Relaxed point defects in ZnCdTe2 (P-4m2)

Each is one defect in a periodic cell, named by the atoms that it adds and removes. Nearby atoms may have rearranged, and its site needn't be the most stable one. Unless it was free, the lattice is the bulk crystal's, which may come from another functional.

One Zn vacancy (Cd24Te48Zn23, charge -2), relaxed in r2SCAN+rVV10:
95
Lattice="0 8.8723 12.693 8.8723 -13.3084 0 8.8723 13.3084 0" pbc="T T T"
Zn 4.409 -4.426 0.002
Zn 8.874 -4.434 -0.001
Zn 13.338 -4.425 0.004
Zn 4.412 4.416 0.001
Zn 8.87 4.423 0.002
Zn 13.323 4.411 0.003
Zn 8.867 -8.944 0.106
Zn 8.877 8.93 0.11
Te 8.876 -11.222 1.329
Te 8.88 11.211 1.329
Te 4.417 -2.207 1.448
Te 13.335 -2.205 1.45
Te 8.873 -6.641 1.462
Te 8.876 -2.214 1.46
Te 4.411 2.199 1.452
Te 8.874 2.206 1.465
Te 13.331 2.196 1.454
Te 4.437 6.648 1.462
Te 8.877 6.628 1.468
Te 13.31 6.646 1.46
Cd 2.099 2.259 3.103
Cd 15.648 2.251 3.098
Cd 6.779 11.069 3.098
Cd 10.978 11.063 3.103
Cd 6.656 -6.653 3.186
Cd 11.09 -6.649 3.186
Cd 6.628 -2.223 3.155
Cd 11.124 -2.223 3.156
Cd 6.624 2.206 3.153
Cd 11.12 2.206 3.157
Cd 6.657 6.653 3.182
Cd 11.094 6.652 3.185
Te 6.655 13.314 4.839
Te 11.089 13.315 4.839
Te 6.663 -4.43 4.904
Te 11.088 -4.428 4.905
Te 6.654 -0.005 4.894
Te 11.092 -0.006 4.895
Te 2.218 4.435 4.899
Te 6.653 4.421 4.893
Te 11.095 4.422 4.896
Te 15.529 4.43 4.894
Te 6.658 8.881 4.886
Te 11.101 8.879 4.893
Zn 4.402 -0.007 6.322
Zn 13.342 -0.004 6.327
Zn 8.878 8.867 6.343
Zn 8.872 13.322 6.291
Zn 8.87 -8.839 6.369
Zn 8.875 -4.444 6.397
Zn 8.873 -0.041 6.361
Zn 4.43 4.432 6.354
Zn 8.873 4.409 6.351
Zn 13.322 4.434 6.353
Zn 4.451 8.876 6.352
Zn 13.311 8.87 6.361
Te 8.874 -2.225 7.848
Te 4.432 2.207 7.803
Te 8.873 2.198 7.812
Te 13.316 2.209 7.806
Te 4.43 6.649 7.807
Te 8.877 6.64 7.802
Te 13.328 6.646 7.813
Te 4.429 11.098 7.802
Te 8.874 11.104 7.784
Te 13.323 11.098 7.804
Te 8.873 15.523 7.793
Te 8.876 -6.655 7.853
Cd 6.647 2.189 9.535
Cd 11.1 2.189 9.537
Cd 6.652 6.657 9.519
Cd 11.102 6.655 9.518
Cd 6.657 11.091 9.507
Cd 11.094 11.089 9.505
Cd 11.083 15.549 9.533
Cd 6.666 15.55 9.535
Cd 6.633 -2.338 9.595
Cd 11.12 -2.337 9.593
Cd 2.248 6.776 9.595
Cd 15.511 6.774 9.603
Te 6.667 -0.02 11.245
Te 11.07 -0.021 11.242
Te 6.647 4.434 11.236
Te 11.101 4.434 11.237
Te 6.66 8.877 11.231
Te 11.087 8.876 11.228
Te 6.649 13.306 11.236
Te 11.091 13.305 11.234
Te 6.679 17.76 11.243
Te 11.071 17.761 11.238
Te 2.072 8.874 11.369
Te 15.672 8.874 11.371
Zn 4.358 8.869 12.586
Zn 13.386 8.868 12.587
Zn 8.875 8.873 12.679

One Cd vacancy (Cd23Te48Zn24, charge -2), relaxed in r2SCAN+rVV10:
95
Lattice="0 8.8723 12.693 8.8723 -13.3084 0 8.8723 13.3084 0" pbc="T T T"
Zn 8.869 -4.474 0.017
Zn 13.308 -4.472 0.018
Zn 4.427 -4.403 0.022
Zn 8.859 0.002 0.006
Zn 13.325 0.005 0.006
Zn 8.861 4.427 0.004
Zn 13.319 4.427 0.004
Zn 8.874 8.905 0.024
Zn 8.876 -13.173 0.096
Zn 8.874 -9.002 0.084
Zn 4.437 0.133 0.087
Zn 4.434 4.306 0.08
Te 8.896 -6.684 1.465
Te 4.407 -2.191 1.463
Te 8.861 -2.23 1.46
Te 13.316 -2.227 1.462
Te 8.84 2.214 1.481
Te 13.343 2.215 1.481
Te 4.41 6.625 1.462
Te 8.862 6.658 1.466
Te 13.315 6.658 1.463
Te 8.898 11.119 1.467
Te 9.158 -11.084 1.619
Te 4.149 2.221 1.615
Cd 6.495 2.224 3.076
Cd 15.686 2.222 3.081
Cd 6.68 -6.677 3.18
Cd 6.622 -2.192 3.178
Cd 11.088 -2.234 3.176
Cd 11.092 2.22 3.16
Cd 6.624 6.628 3.181
Cd 11.09 6.668 3.177
Cd 6.681 11.116 3.181
Cd 11.091 -6.8 3.265
Cd 11.09 11.239 3.272
Te 2.223 0.27 4.732
Te 2.218 4.173 4.736
Te 11.086 -4.467 4.877
Te 6.649 -4.435 4.886
Te 6.622 0.03 4.885
Te 11.088 -0.002 4.892
Te 6.618 4.409 4.892
Te 11.09 4.44 4.896
Te 15.559 4.412 4.891
Te 6.652 8.873 4.887
Te 11.09 8.901 4.877
Te 6.686 13.337 4.888
Zn 8.874 -4.441 6.349
Zn 4.303 -0.009 6.267
Zn 8.836 0 6.327
Zn 13.341 0.001 6.327
Zn 0.137 4.447 6.271
Zn 4.296 4.445 6.274
Zn 8.838 4.432 6.326
Zn 13.341 4.432 6.329
Zn 4.424 8.87 6.349
Zn 8.877 8.875 6.348
Zn 9.011 13.306 6.267
Zn 13.3 8.87 6.352
Te 8.882 -6.664 7.795
Te 8.869 -2.217 7.802
Te 4.428 2.215 7.787
Te 8.863 2.217 7.801
Te 13.314 2.216 7.803
Te 4.423 6.644 7.795
Te 8.863 6.65 7.808
Te 13.316 6.648 7.812
Te 4.436 11.094 7.803
Te 8.884 11.102 7.79
Te 13.297 11.099 7.792
Te 8.88 15.527 7.785
Cd 6.637 -2.214 9.521
Cd 11.089 -2.217 9.538
Cd 6.621 2.203 9.517
Cd 11.087 2.185 9.521
Cd 11.088 6.647 9.522
Cd 2.216 6.691 9.535
Cd 6.632 6.664 9.528
Cd 15.549 6.667 9.532
Cd 6.672 11.098 9.518
Cd 11.09 11.088 9.521
Cd 6.686 15.514 9.515
Cd 11.09 15.534 9.502
Te 6.648 4.433 11.243
Te 11.087 4.427 11.238
Te 11.092 8.87 11.248
Te 11.089 13.31 11.243
Te 6.654 17.743 11.243
Te 11.086 17.748 11.238
Te 6.67 -0.008 11.256
Te 11.089 -0.007 11.255
Te 2.217 8.886 11.262
Te 6.635 8.886 11.251
Te 15.549 8.887 11.255
Te 6.638 13.303 11.254
